Relaxed structures from a DFT study of interstitial H in amorphous In-Ga oxide (In:Ga = 3:1)

They can include metastable forms and reference structures, such as a clean host or a free molecule. Learned potentials proposed many of the starting structures, and made any amorphous part.

A periodic cell (Ga18HIn54O108, charge +1), relaxed in r2SCAN:
181
Lattice="13.3577 0 0 0 13.3577 0 0 0 13.3577" pbc="T T T"
O 2.13 0.055 0.015
O 8.814 2.308 0.019
In 13.326 4.635 0.118
Ga 11.705 10.331 0.076
In 1.025 8.719 0.183
O 11.601 5.836 0.461
O 11.722 8.495 0.488
O 8.276 8.691 0.5
O 0.148 10.573 0.454
O 11.849 2.952 0.634
O 2.82 10.002 0.64
In 10.142 4.207 0.709
O 6.489 6.017 0.656
Ga 11.485 13.187 0.87
O 3.632 2.471 1.047
O 10.684 11.509 1.018
O 13.191 0.178 1.35
In 1.377 1.801 1.275
Ga 4.382 9.159 1.26
O 6.589 3.051 1.54
In 1.322 11.996 1.47
In 6.494 11.913 1.615
O 1.303 4.498 1.715
O 9.357 6.056 1.713
O 4.844 13.128 1.714
In 2.708 6.076 1.894
O 1.207 7.627 1.865
In 8.269 1.865 1.991
O 4.257 7.542 2.111
O 10.383 0.584 2.185
In 11.41 7.085 2.24
O 5.463 10.229 2.223
Ga 4.917 3.053 2.285
Ga 8.385 8.973 2.255
H 8.758 5.711 2.421
O 7.761 13.333 2.533
O 9.605 3.36 2.604
O 2.2 0.328 2.827
In 11.487 2.264 2.799
O 4.452 4.791 2.78
In 5.938 6.366 2.786
O 8.05 10.7 2.769
In 9.662 12.057 2.948
O 0.171 2.366 3.077
O 9.835 8.319 3.236
O 0.9 10.852 3.27
O 12.039 5.388 3.409
O 7.105 8.113 3.41
In 1.028 8.751 3.529
In 4.173 0.228 3.632
In 0.578 4.374 3.71
O 11.174 10.971 3.83
O 4.964 2.146 3.906
O 7.797 5.364 3.948
O 2.033 5.926 3.996
O 12.457 8.048 3.97
In 6.316 10.184 4.154
Ga 7.313 0.154 4.394
Ga 12.883 11.438 4.362
O 5.826 12.412 4.394
O 7.599 2.002 4.476
O 12.818 13.231 4.482
In 1.233 1.05 4.578
In 8.612 7.136 4.621
O 10.76 2.327 4.77
O 2.108 3.105 4.808
In 9.045 3.657 4.823
In 3.531 4.764 4.804
O 4.397 9.952 4.899
O 8.789 12.575 4.913
O 4.976 6.528 4.977
In 10.991 9.277 5.02
In 12.165 6.298 5.334
O 1.974 8.657 5.267
O 3.104 0.008 5.556
Ga 6.122 2.655 5.55
O 10.394 7.369 5.766
In 3.886 8.109 5.792
O 7.623 10.038 5.781
In 11.58 0.825 5.885
O 13.127 4.515 5.91
O 12.798 10.341 5.91
O 4.889 3.943 6.087
O 10.224 4.802 6.192
In 3.863 11.427 6.158
Ga 8.918 11.485 6.397
O 0.308 1.481 6.46
O 7.467 3.872 6.491
In 6.176 5.624 6.523
O 5.826 1.181 6.632
O 7.747 7.096 6.605
O 10.114 10.123 6.729
In 1.376 3.303 6.798
O 10.558 12.714 6.94
O 13.267 7.274 7.046
In 0.953 9.267 6.976
O 2.47 5.119 7.108
Ga 7.168 8.867 7.127
O 5.343 8.753 7.238
In 11.693 3.859 7.397
O 2.277 10.841 7.378
In 3.847 0.879 7.452
In 9.6 6.279 7.595
O 5.024 12.326 7.613
O 11.164 1.892 7.71
O 2.674 7.923 7.705
Ga 1.492 6.49 7.762
In 11.654 11.063 7.847
O 7.958 12.088 7.925
Ga 6.74 0.194 7.975
O 2.892 2.555 8.063
O 13.274 12.47 8.085
O 8.141 1.46 8.224
O 5.093 6.078 8.246
O 0.09 3.26 8.525
In 13.028 1.109 8.645
In 3.913 4.379 8.599
In 9.819 0.389 8.672
In 7.609 3.421 8.704
O 10.308 7.869 8.731
Ga 1.516 11.832 8.715
O 11.373 5.396 8.806
O 7.836 9.146 8.77
O 13.071 9.66 8.788
O 5.554 3.188 8.946
In 4.439 8.029 8.979
In 12.306 7.416 9.109
O 2.816 13.134 9.102
O 8.666 5.151 9.164
O 10.127 11.565 9.434
O 0.835 6.398 9.488
Ga 8.348 10.791 9.518
In 4.729 11.819 9.636
O 5.912 0.325 9.692
O 4.044 9.89 9.881
O 11.495 0.418 9.955
In 8.958 7.995 10.279
In 0.888 3.623 10.386
O 6.679 11.14 10.395
O 2.7 4.549 10.521
O 1.2 11.467 10.522
O 0.54 1.478 10.626
In 10.28 4.834 10.611
In 5.445 2.179 10.738
Ga 13.353 9.981 10.725
O 10.333 2.77 10.841
O 4 7.142 10.786
O 7.529 2.801 10.88
O 8.952 0.071 11.003
O 12.383 8.354 11.001
O 8.873 9.866 11.148
Ga 10.855 12.405 11.052
In 2.121 0.097 11.19
In 2.029 6.677 11.226
O 3.54 1.767 11.55
O 12.512 4.16 11.451
O 7.213 7.476 11.52
O 1.62 8.952 11.542
In 6.996 12.856 11.542
Ga 8.955 1.837 11.585
O 10.235 6.769 11.576
O 11.871 10.937 11.652
O 3.955 12.174 11.666
In 12.081 2.03 11.804
In 3.414 10.092 11.858
O 5.275 4.197 12.002
In 7.086 9.608 12.246
In 5.196 6.577 12.395
Ga 11.894 7.228 12.422
O 11.196 0.292 12.506
O 6.111 1.091 12.529
O 8.821 4.801 12.539
In 3.281 3.734 12.592
O 0.426 6.627 12.618
O 1.26 3.033 12.821
In 7.042 3.689 12.946
O 5.079 8.919 12.852
O 3.209 5.864 13.13
O 7.098 11.514 13.107
In 8.37 6.734 13.187
In 4.217 0.561 13.294

A periodic cell (Ga18HIn54O108, charge +1), relaxed in HSE06:
181
Lattice="13.3577 0 0 0 13.3577 0 0 0 13.3577" pbc="T T T"
O 2.155 0.022 0.013
In 13.34 4.632 0.119
Ga 11.689 10.312 0.051
In 1.034 8.721 0.17
O 0.132 10.55 0.422
O 11.611 5.827 0.468
O 11.688 8.483 0.48
O 8.27 8.687 0.523
O 11.838 2.963 0.623
O 2.815 10.045 0.637
In 10.142 4.223 0.699
O 6.429 6.112 0.698
Ga 11.509 13.165 0.854
O 10.691 11.503 1.001
O 3.662 2.47 1.052
O 13.22 0.132 1.34
In 1.382 1.74 1.28
Ga 4.37 9.194 1.263
In 1.335 11.947 1.432
O 6.609 3.046 1.518
In 6.496 11.917 1.626
O 1.277 4.574 1.722
O 9.358 6.057 1.725
O 4.851 13.126 1.712
In 2.692 6.106 1.9
O 1.233 7.679 1.867
In 8.288 1.868 1.955
O 4.215 7.584 2.125
O 10.42 0.563 2.172
In 11.397 7.078 2.24
O 5.466 10.236 2.244
Ga 4.945 3.071 2.278
Ga 8.377 8.971 2.278
H 8.783 5.705 2.447
O 7.786 13.347 2.506
O 9.619 3.342 2.571
O 2.214 0.345 2.837
In 11.484 2.258 2.782
O 4.47 4.807 2.778
In 5.889 6.431 2.793
O 8.052 10.706 2.769
In 9.677 12.05 2.93
O 0.166 2.377 3.049
O 9.829 8.312 3.25
O 0.888 10.854 3.244
O 12.052 5.412 3.424
O 7.108 8.106 3.433
In 1.015 8.769 3.536
In 4.185 0.25 3.626
In 0.577 4.382 3.7
O 11.177 10.963 3.815
O 4.977 2.158 3.895
O 7.88 5.345 3.957
O 2.044 5.913 4.001
O 12.457 8.053 3.963
In 6.317 10.22 4.172
Ga 12.879 11.445 4.341
Ga 7.344 0.166 4.364
O 5.851 12.443 4.358
O 7.601 2.005 4.512
O 12.829 13.233 4.487
In 1.228 1.064 4.562
In 8.623 7.121 4.631
O 10.748 2.318 4.742
O 2.09 3.117 4.802
In 9.049 3.659 4.825
In 3.538 4.75 4.777
O 8.794 12.557 4.886
O 4.972 6.54 4.981
In 10.998 9.274 5.008
O 4.424 9.975 4.954
In 12.173 6.308 5.336
O 1.986 8.686 5.256
O 3.115 0.008 5.55
Ga 6.12 2.656 5.57
O 10.406 7.364 5.768
In 3.89 8.122 5.794
O 7.607 10.038 5.795
In 11.597 0.847 5.869
O 13.12 4.529 5.92
O 12.804 10.344 5.888
O 4.886 3.958 6.064
O 10.214 4.782 6.215
In 3.815 11.438 6.174
O 0.311 1.49 6.439
Ga 8.904 11.477 6.376
O 7.44 3.882 6.512
In 6.155 5.633 6.536
O 7.751 7.082 6.606
O 5.803 1.201 6.672
O 10.126 10.14 6.697
In 1.372 3.302 6.793
O 10.572 12.727 6.907
O 13.272 7.284 7.047
In 0.94 9.266 6.963
Ga 7.171 8.853 7.136
O 2.446 5.106 7.15
O 5.356 8.693 7.253
In 11.704 3.866 7.4
O 2.24 10.844 7.381
In 3.832 0.866 7.455
In 9.596 6.261 7.595
O 4.995 12.32 7.617
O 11.169 1.904 7.686
O 2.679 7.926 7.685
Ga 1.491 6.501 7.768
In 11.65 11.078 7.822
O 7.96 12.107 7.898
Ga 6.735 0.2 7.981
O 2.9 2.553 8.04
O 13.254 12.487 8.096
O 8.139 1.459 8.25
O 5.073 6.057 8.255
O 0.096 3.235 8.526
In 9.816 0.375 8.616
In 3.898 4.368 8.605
In 12.997 1.113 8.655
In 7.588 3.414 8.697
Ga 1.492 11.841 8.717
O 11.388 5.387 8.811
O 10.294 7.823 8.753
O 7.864 9.146 8.765
O 13.044 9.67 8.772
O 5.546 3.209 8.989
In 4.421 8.008 8.983
O 8.677 5.112 9.149
In 12.3 7.421 9.112
O 2.795 13.134 9.099
O 10.115 11.572 9.413
O 0.841 6.45 9.489
Ga 8.353 10.787 9.517
In 4.74 11.805 9.633
O 5.906 0.317 9.69
O 11.446 0.44 9.926
O 4.077 9.873 9.883
In 8.968 8 10.307
In 0.916 3.568 10.373
O 6.696 11.159 10.382
O 2.686 4.534 10.534
O 1.179 11.46 10.514
O 0.533 1.455 10.64
In 10.271 4.843 10.583
In 5.437 2.153 10.735
Ga 13.33 9.99 10.713
O 3.99 7.128 10.797
O 7.534 2.771 10.875
O 10.362 2.812 10.907
O 8.963 0.053 11.045
O 12.39 8.356 11.002
Ga 10.846 12.427 11.036
In 2.131 0.082 11.189
In 2.017 6.672 11.228
O 8.86 9.864 11.155
O 12.594 4.14 11.462
O 7.229 7.484 11.54
O 1.639 8.948 11.549
In 7.008 12.846 11.547
O 3.541 1.76 11.559
Ga 8.981 1.828 11.566
O 10.26 6.733 11.555
O 11.843 10.94 11.633
O 3.939 12.157 11.634
In 3.423 10.084 11.846
In 12.105 2.061 11.856
O 5.277 4.194 12.042
In 7.093 9.599 12.271
In 5.163 6.563 12.414
Ga 11.896 7.218 12.424
O 11.254 0.295 12.492
O 6.1 1.072 12.511
In 3.281 3.721 12.616
O 8.774 4.814 12.587
O 0.427 6.637 12.623
O 1.277 2.996 12.896
In 7.051 3.624 12.911
O 5.067 8.939 12.86
O 3.2 5.848 13.141
O 7.05 11.504 13.109
In 8.307 6.727 13.237
In 4.221 0.567 13.304
O 8.814 2.287 13.352

A periodic cell (Ga18HIn54O108, charge -1), relaxed in r2SCAN:
181
Lattice="13.3577 0 0 0 13.3577 0 0 0 13.3577" pbc="T T T"
O 8.769 2.264 0.054
In 8.388 6.741 0.094
Ga 11.694 10.358 0.086
In 1.053 8.724 0.153
O 0.168 10.587 0.219
In 13.341 4.671 0.297
O 11.741 8.554 0.508
O 8.258 8.738 0.547
O 11.672 5.933 0.602
O 6.483 5.903 0.711
O 2.837 10.129 0.713
O 11.781 3.07 0.886
Ga 11.495 13.233 0.864
O 3.563 2.387 1.015
O 10.675 11.559 0.983
In 10.186 4.446 1.111
O 13.227 0.037 1.323
Ga 4.391 9.226 1.267
In 1.362 1.614 1.375
In 1.403 11.837 1.429
In 6.619 11.899 1.55
O 6.537 2.969 1.588
O 4.892 13.002 1.66
O 1.382 4.525 1.797
In 2.695 6.127 1.883
O 1.189 7.662 1.866
In 8.318 1.915 1.997
O 9.437 6.242 2.008
O 4.182 7.607 2.113
O 10.456 0.608 2.228
Ga 4.831 2.968 2.246
O 5.678 10.126 2.155
In 11.45 7.224 2.288
Ga 8.264 9.061 2.318
O 7.828 0.031 2.479
In 5.81 6.381 2.714
O 2.173 0.212 2.812
O 9.555 3.354 2.821
O 4.395 4.72 2.754
O 8.053 10.797 2.801
In 11.481 2.292 2.939
In 9.736 12.047 2.921
O 0.189 2.335 3.168
O 9.856 8.537 3.197
O 0.818 10.71 3.185
O 7.184 7.856 3.259
O 12.078 5.339 3.416
In 1.133 8.645 3.627
In 4.115 13.193 3.616
O 4.786 1.921 3.796
In 0.617 4.383 3.766
O 11.205 10.927 3.788
O 12.517 8.017 4.037
O 2.016 6.079 4.051
In 8.808 6.822 4.108
In 5.966 10.449 4.25
O 3.881 11.127 4.166
Ga 7.499 0.195 4.344
Ga 12.89 11.366 4.323
O 7.688 5.101 4.386
O 6.004 12.59 4.442
O 12.869 13.154 4.531
In 1.258 1.017 4.59
H 5.094 8.892 4.597
O 7.522 2.025 4.721
O 2.165 3.167 4.798
In 3.528 4.793 4.777
O 4.933 6.419 4.848
O 8.987 12.672 4.842
O 10.754 2.27 4.911
In 10.893 9.25 4.989
In 9.061 3.57 5.099
Ga 5.763 2.321 5.323
O 2.206 9.055 5.306
In 12.133 6.211 5.355
O 2.909 0.069 5.604
O 10.338 7.275 5.569
In 3.975 8.016 5.805
O 7.423 10.291 5.782
O 12.739 10.28 5.9
In 11.692 0.77 5.969
O 5.095 3.908 5.959
O 13.232 4.514 5.991
In 3.277 11.323 6.059
In 6.456 5.618 6.152
O 10.486 4.83 6.26
O 7.774 7.271 6.332
Ga 8.814 11.561 6.319
O 0.341 1.474 6.47
O 9.959 10.125 6.655
O 5.633 1.206 6.762
In 1.443 3.229 6.822
O 10.542 12.696 6.907
O 7.992 4.407 7.013
O 2.535 5.089 7.03
O 13.303 7.227 7.038
Ga 7.151 8.915 6.976
In 0.84 9.187 6.976
O 5.299 8.891 7.201
In 9.362 6.244 7.388
In 3.683 0.677 7.527
In 11.791 3.817 7.496
O 4.589 12.111 7.506
O 2.73 7.849 7.63
O 2.077 10.702 7.582
Ga 1.553 6.447 7.717
O 7.944 12.44 7.74
O 11.207 1.871 7.768
In 11.509 11.039 7.796
O 3.098 2.577 7.922
O 5.24 6.12 7.855
Ga 6.801 0.513 7.997
In 4.271 4.294 8.065
O 13.129 12.443 8.069
O 8.185 1.713 8.329
In 9.721 0.355 8.576
O 0.2 3.152 8.563
O 10.275 7.637 8.642
O 7.793 8.958 8.688
In 13 1.06 8.832
O 12.819 9.605 8.756
Ga 1.316 11.808 8.799
In 4.548 7.905 8.916
In 7.745 3.662 8.987
O 5.706 3.347 9.117
In 12.255 7.405 9.137
O 2.425 13.252 9.097
O 11.768 5.202 9.173
O 9.978 11.438 9.405
O 8.818 5.423 9.502
O 0.906 6.458 9.462
In 4.857 11.606 9.466
O 5.822 0.321 9.594
Ga 8.426 10.46 9.589
O 11.341 0.259 9.844
O 4.237 9.701 9.922
In 0.33 4.455 10.121
In 8.827 7.566 10.225
O 6.794 11.103 10.261
O 4.177 6.767 10.599
Ga 13.002 10.096 10.648
O 1.063 11.276 10.558
O 0.397 1.275 10.78
In 5.447 2.201 10.789
O 2.217 4.537 10.905
In 10.383 4.794 10.91
O 10.497 2.722 10.951
O 7.632 2.82 11.003
O 12.512 8.362 11.047
O 8.93 0.045 11.072
O 8.819 9.465 11.123
Ga 10.693 12.485 11.091
In 2.09 0.114 11.204
In 2.202 6.626 11.348
O 3.965 12.117 11.438
In 6.958 12.801 11.444
O 3.524 1.731 11.565
O 10.336 6.778 11.641
O 11.61 10.954 11.645
Ga 9.101 1.807 11.673
O 12.418 4.286 11.738
O 7.182 7.255 11.666
O 2 8.69 11.695
In 3.496 10.092 11.844
In 12.339 2.129 12.093
O 5.242 4.052 12.111
In 5.26 6.348 12.335
In 7.072 9.462 12.277
O 11.169 0.42 12.524
O 6.092 1.002 12.468
Ga 11.944 7.242 12.495
In 3.071 3.613 12.58
O 0.441 6.619 12.658
O 8.917 4.822 12.813
O 5.063 8.91 12.862
In 7.094 3.676 13.027
O 7.081 11.439 12.998
O 0.986 2.807 13.074
O 3.288 5.804 13.182
In 4.229 0.509 13.293
O 2.197 13.272 13.349

A periodic cell (Ga18HIn54O108, charge -1), relaxed in HSE06:
181
Lattice="13.3577 0 0 0 13.3577 0 0 0 13.3577" pbc="T T T"
O 8.75 2.221 0.038
In 1.074 8.735 0.139
Ga 11.689 10.344 0.067
In 8.317 6.71 0.17
O 0.159 10.569 0.213
In 13.341 4.673 0.286
O 11.713 8.546 0.495
O 11.684 5.933 0.612
O 8.249 8.709 0.577
O 6.42 5.943 0.749
O 2.831 10.161 0.71
O 11.778 3.078 0.883
Ga 11.515 13.216 0.855
O 3.58 2.406 1.023
O 10.693 11.552 0.974
In 10.201 4.46 1.121
O 13.248 0.018 1.313
Ga 4.383 9.272 1.274
In 1.355 1.597 1.376
In 1.406 11.826 1.399
O 6.548 2.966 1.576
In 6.623 11.897 1.553
O 4.904 13.004 1.664
O 1.365 4.559 1.782
In 2.679 6.145 1.879
O 1.207 7.7 1.86
In 8.325 1.917 1.979
O 9.453 6.237 2.033
O 4.144 7.648 2.107
O 10.486 0.588 2.222
O 5.66 10.154 2.2
Ga 4.85 2.995 2.251
In 11.445 7.227 2.284
Ga 8.264 9.061 2.342
O 7.832 0.046 2.469
In 5.75 6.448 2.72
O 2.186 0.236 2.814
O 9.566 3.335 2.8
O 4.406 4.738 2.765
O 8.071 10.808 2.761
In 11.481 2.281 2.928
In 9.747 12.043 2.906
O 0.184 2.343 3.154
O 9.85 8.528 3.211
O 0.818 10.733 3.172
O 7.194 7.834 3.266
O 12.098 5.349 3.43
In 1.11 8.681 3.609
In 4.119 13.211 3.612
In 0.625 4.389 3.749
O 4.804 1.933 3.792
O 11.206 10.923 3.772
O 2.029 6.054 4.03
O 12.513 8.02 4.017
In 8.817 6.81 4.115
O 3.865 11.162 4.207
Ga 7.507 0.2 4.327
In 5.925 10.479 4.284
Ga 12.881 11.378 4.307
O 7.75 5.083 4.44
O 6.004 12.608 4.43
O 12.887 13.157 4.541
In 1.262 1.036 4.579
H 5.069 8.903 4.587
O 7.528 2.015 4.757
O 2.158 3.188 4.794
In 3.534 4.798 4.769
O 8.976 12.647 4.813
O 10.753 2.257 4.896
O 4.931 6.431 4.865
In 10.898 9.247 4.975
In 9.079 3.556 5.115
Ga 5.764 2.315 5.331
O 2.176 9.015 5.298
In 12.133 6.209 5.355
O 2.907 0.103 5.61
O 10.353 7.269 5.565
In 3.967 8.034 5.807
O 7.394 10.29 5.791
O 5.105 3.915 5.943
O 12.732 10.281 5.875
In 11.719 0.786 5.967
O 13.232 4.533 6.008
In 3.232 11.376 6.073
In 6.466 5.622 6.155
O 10.485 4.816 6.28
O 7.786 7.264 6.336
Ga 8.794 11.56 6.295
O 0.345 1.507 6.434
O 9.957 10.142 6.617
O 5.615 1.219 6.782
In 1.445 3.241 6.816
O 10.55 12.713 6.874
O 2.537 5.091 7.043
O 13.311 7.234 7.048
Ga 7.158 8.9 6.982
In 0.815 9.188 6.954
O 7.986 4.426 7.053
O 5.312 8.847 7.203
In 9.357 6.227 7.39
In 3.665 0.686 7.543
In 11.814 3.819 7.495
O 4.534 12.117 7.535
O 2.743 7.851 7.63
O 2.021 10.72 7.553
Ga 1.562 6.457 7.72
O 7.951 12.492 7.688
O 11.227 1.88 7.758
In 11.489 11.052 7.768
O 3.102 2.589 7.9
O 5.257 6.092 7.869
Ga 6.802 0.543 8.006
In 4.29 4.277 8.034
O 13.091 12.462 8.075
O 8.191 1.726 8.359
In 9.72 0.357 8.523
O 0.214 3.134 8.57
O 10.268 7.583 8.662
O 7.816 8.944 8.685
O 12.769 9.604 8.724
Ga 1.282 11.822 8.79
In 12.983 1.062 8.863
In 4.551 7.872 8.914
In 7.727 3.67 9.006
O 5.694 3.353 9.144
In 12.254 7.394 9.134
O 2.341 13.302 9.072
O 11.793 5.186 9.167
O 9.969 11.43 9.383
O 8.822 5.397 9.538
O 0.913 6.447 9.462
In 4.894 11.578 9.459
O 5.827 0.319 9.595
Ga 8.443 10.427 9.602
O 11.293 0.281 9.829
O 4.297 9.67 9.914
In 0.349 4.451 10.108
O 6.828 11.131 10.234
In 8.832 7.524 10.258
O 1.025 11.25 10.523
O 4.184 6.761 10.616
Ga 12.954 10.099 10.607
O 0.382 1.244 10.803
In 5.442 2.179 10.788
O 2.204 4.536 10.943
In 10.422 4.782 10.886
O 10.509 2.732 10.995
O 7.63 2.799 11.004
O 12.526 8.36 11.03
O 8.934 0.026 11.117
O 8.799 9.426 11.132
Ga 10.689 12.499 11.085
In 2.109 0.124 11.193
In 2.212 6.613 11.364
O 3.918 12.09 11.358
In 6.972 12.787 11.454
O 3.527 1.738 11.576
O 10.385 6.736 11.608
O 11.585 10.952 11.629
Ga 9.108 1.796 11.661
O 12.454 4.272 11.727
O 7.182 7.228 11.703
O 2.058 8.663 11.722
In 3.526 10.078 11.817
In 12.352 2.133 12.111
O 5.261 4.035 12.126
In 5.265 6.279 12.324
In 7.087 9.439 12.317
O 11.21 0.413 12.52
O 6.067 0.971 12.451
Ga 11.954 7.241 12.491
In 3.068 3.609 12.596
O 0.444 6.632 12.662
O 8.887 4.823 12.876
O 5.076 8.992 12.883
In 7.111 3.627 13.011
O 7.066 11.427 13.002
O 0.993 2.798 13.099
O 3.297 5.783 13.192
In 4.227 0.549 13.329
O 2.221 13.269 13.34

A periodic cell (Ga18HIn54O108, charge +1), relaxed in r2SCAN:
181
Lattice="13.3577 0 0 0 13.3577 0 0 0 13.3577" pbc="T T T"
Ga 11.651 10.355 0.018
O 2.166 13.318 0.026
O 8.788 2.332 0.133
In 8.293 6.751 0.083
In 1.026 8.699 0.101
In 13.27 4.666 0.249
O 0.125 10.544 0.256
O 11.609 8.553 0.434
O 8.269 8.755 0.511
O 11.584 5.93 0.579
O 6.403 6.043 0.746
O 2.789 10.099 0.692
O 11.74 3.104 0.905
Ga 11.49 13.178 0.851
O 3.545 2.457 1.049
In 10.074 4.393 1.023
O 10.639 11.527 0.968
Ga 4.347 9.189 1.259
O 13.201 0.013 1.405
In 1.351 1.611 1.362
In 1.383 11.832 1.39
O 6.511 3.085 1.578
In 6.509 11.93 1.558
O 4.871 13.148 1.71
O 1.296 4.526 1.756
O 1.172 7.63 1.804
In 2.671 6.099 1.877
O 9.359 6.245 2.032
In 8.19 1.946 2.094
O 10.387 0.558 2.183
In 11.291 7.302 2.179
O 4.149 7.611 2.166
O 5.464 10.251 2.19
Ga 4.82 3.089 2.281
Ga 8.317 9.07 2.261
O 7.738 0.008 2.514
In 11.475 2.175 2.845
O 4.307 4.81 2.791
In 5.826 6.408 2.815
O 8 10.787 2.763
O 2.223 0.252 2.864
O 9.55 3.385 2.868
In 9.672 12.059 2.934
O 0.175 2.268 3.155
O 0.877 10.76 3.204
O 9.81 8.534 3.252
O 11.988 5.319 3.439
O 7.093 8.134 3.37
In 1.099 8.687 3.503
In 4.191 0.213 3.625
In 0.626 4.239 3.733
H 11.234 4.765 3.691
O 11.173 10.95 3.797
O 4.937 2.153 3.899
O 12.471 8.012 3.883
O 1.829 5.964 4.041
In 6.262 10.16 4.129
O 7.296 5.375 4.182
In 8.724 6.872 4.179
Ga 12.885 11.37 4.308
Ga 7.3 0.075 4.366
O 5.79 12.391 4.436
O 7.552 1.922 4.508
O 12.898 13.149 4.535
In 1.296 0.968 4.631
O 10.858 2.251 4.85
O 2.143 3.111 4.835
In 3.441 4.874 4.808
O 4.314 9.96 4.833
O 4.805 6.594 4.905
O 8.817 12.586 4.877
In 10.913 9.253 5.005
In 9.053 3.359 5.082
In 12.44 6.432 5.344
O 1.915 8.589 5.306
Ga 6.051 2.625 5.525
O 10.464 7.193 5.558
O 3.116 13.336 5.564
In 3.873 8.165 5.844
O 7.54 10.15 5.771
O 13.11 4.527 5.904
O 12.742 10.283 5.875
In 11.727 0.755 5.959
O 4.891 4.009 6.02
In 6.337 5.671 6.149
In 3.911 11.409 6.162
O 10.143 4.674 6.328
O 7.842 7.178 6.391
Ga 8.865 11.489 6.359
O 0.406 1.437 6.504
O 7.451 3.781 6.514
O 5.756 1.223 6.682
O 10.035 10.079 6.707
In 1.4 3.284 6.825
O 10.555 12.674 6.88
Ga 7.203 8.861 7.035
In 0.924 9.329 6.973
O 2.453 5.158 7.079
O 13.317 7.315 7.101
O 5.366 8.857 7.204
In 11.701 3.85 7.429
In 9.53 6.354 7.417
O 2.272 10.857 7.365
In 3.795 0.814 7.475
O 5.013 12.323 7.629
O 11.196 1.87 7.71
Ga 1.582 6.577 7.779
O 2.738 7.989 7.751
In 11.575 11.06 7.824
O 5.264 6.139 7.945
O 7.961 12.192 7.862
Ga 6.733 0.262 7.98
O 3.031 2.613 7.964
In 4.203 4.361 8.13
O 13.24 12.446 8.082
O 8.146 1.519 8.235
O 0.119 3.204 8.509
In 9.764 0.336 8.583
O 10.307 7.747 8.7
O 7.83 9.032 8.727
Ga 1.492 11.833 8.709
In 13.019 1.086 8.769
In 7.699 3.484 8.764
O 12.944 9.661 8.755
In 4.584 7.983 8.958
O 5.666 3.301 9.05
O 11.741 5.271 9.065
O 2.774 13.125 9.108
O 8.828 5.208 9.167
In 12.293 7.482 9.164
O 10.044 11.511 9.416
O 0.891 6.509 9.501
Ga 8.379 10.644 9.539
In 4.782 11.779 9.628
O 5.903 0.359 9.699
O 11.391 0.336 9.849
O 4.198 9.821 9.905
In 0.33 4.492 10.068
In 8.882 7.771 10.265
O 6.751 11.148 10.353
O 1.196 11.334 10.499
O 4.166 6.862 10.636
O 0.492 1.286 10.68
In 10.335 4.779 10.742
Ga 13.133 10.143 10.655
In 5.457 2.232 10.782
O 2.23 4.556 10.849
O 10.492 2.73 10.962
O 7.648 2.807 10.95
O 8.982 0.067 11.14
O 12.489 8.444 11.058
O 8.844 9.661 11.12
Ga 10.748 12.521 11.08
In 2.119 0.099 11.201
In 2.186 6.645 11.341
O 10.352 6.741 11.499
In 7.004 12.87 11.517
O 3.529 1.75 11.573
O 7.216 7.345 11.613
O 1.936 8.734 11.624
O 11.719 11.021 11.613
O 3.96 12.161 11.613
Ga 9.099 1.844 11.718
O 12.407 4.288 11.663
In 3.477 10.093 11.855
In 12.384 2.116 11.987
O 5.225 4.104 12.084
In 7.063 9.551 12.231
In 5.232 6.409 12.359
Ga 11.902 7.233 12.44
O 11.262 0.425 12.522
O 6.113 1.091 12.527
In 3.048 3.636 12.558
O 0.382 6.624 12.621
O 8.827 4.869 12.751
O 5.058 8.917 12.863
O 0.941 2.79 13.043
In 7.059 3.638 12.976
O 7.06 11.482 13.047
O 3.238 5.822 13.167
In 4.219 0.577 13.302
